Relaxed structures: amorphous Hf83W17 oxide

A learned potential made each cell by melting and quenching, and DFT then relaxed it at 0 K.

A cell of the glass, with its volume free (Hf26O67W5), relaxed in r2SCAN+rVV10:
98
Lattice="10.856 0 0 0 10.856 0 0 0 10.856" pbc="T T T"
O 0.025 5.1 0.04
W 7.364 3.412 0.247
Hf 1.726 6.047 0.157
Hf 4.653 8.719 0.278
O 3.229 4.695 0.58
O 3.652 2.158 0.785
O 6.731 8.952 0.754
O 3.523 7.074 0.875
Hf 10.411 8.728 0.852
O 2.886 9.463 1.052
O 5.858 3.733 1.222
O 8.782 7.659 1.328
O 8.62 3.091 1.446
O 6.331 6.446 1.391
Hf 2.502 0.514 1.511
Hf 9.777 1.153 1.473
O 1.034 7.492 1.452
O 7.746 0.488 1.697
Hf 4.571 5.591 1.899
O 10.556 10.131 2.192
O 0.847 1.506 2.376
O 4.955 8.609 2.391
Hf 4.771 2.333 2.505
O 4.335 0.388 2.602
Hf 6.831 8.099 2.704
Hf 2.729 8.263 2.73
O 6.624 2.157 3.225
O 2.105 10.239 3.304
O 4.498 4.168 3.35
O 3.701 6.581 3.379
O 9.368 1.213 3.516
O 0.235 5.074 3.559
O 7.651 9.694 3.613
W 7.574 0.677 3.701
Hf 0.452 0.434 4.123
O 1.22 7.615 4.164
O 3.657 2.027 4.265
O 6.394 6.892 4.26
Hf 3.832 10.798 4.631
W 0.116 6.322 4.728
O 3.723 8.807 4.661
O 5.938 0.265 4.78
O 9.251 6.998 4.759
O 10.069 9.897 5.072
Hf 4.099 3.663 5.325
Hf 4.348 7.091 5.371
O 2.001 0.328 5.498
O 8.026 1.381 5.483
O 8.613 4.454 5.462
O 0.064 1.933 5.637
O 3.249 5.443 5.557
Hf 7.56 6.145 5.808
O 5.828 4.764 5.904
O 0.636 5.618 6.335
Hf 9.275 2.926 6.428
O 2.448 3.382 6.526
O 5.204 2.496 6.648
W 9.501 9.196 6.619
O 7.614 9.824 6.559
Hf 6.451 0.764 6.701
O 5.848 7.367 6.693
O 4.469 10.79 6.801
Hf 1.729 1.609 6.989
O 2.971 7.377 6.993
O 0.156 8.269 7.028
O 8.423 7.6 7.101
Hf 2.376 5.378 7.422
O 7.433 2.581 7.584
W 6.081 3.946 7.705
O 7.208 5.318 7.841
O 9.789 10.474 7.825
O 9.717 4.042 8.014
Hf 6.748 8.533 7.994
O 4.264 4.636 8.111
O 1.87 10.561 8.071
O 0.266 1.891 8.269
Hf 1.825 8.482 8.288
O 6.316 10.571 8.558
O 3.324 1.84 8.659
Hf 4.019 10.827 8.81
O 1.802 6.614 9.12
O 1.9 4.078 9.17
O 3.565 8.949 9.291
Hf 0.193 0.239 9.482
O 5.763 3.471 9.548
Hf 10.809 3.643 9.547
O 8.118 8.687 9.532
O 5.827 7.559 9.655
Hf 3.687 3.344 9.912
O 0.463 8.979 9.856
O 7.524 1.803 10.265
O 7.932 4.985 10.407
O 1.795 0.54 10.543
O 10.436 2.023 10.644
Hf 7.298 10.57 10.557
O 5.092 10.7 10.619
Hf 7.52 7.059 10.684
O 9.439 10.561 10.781
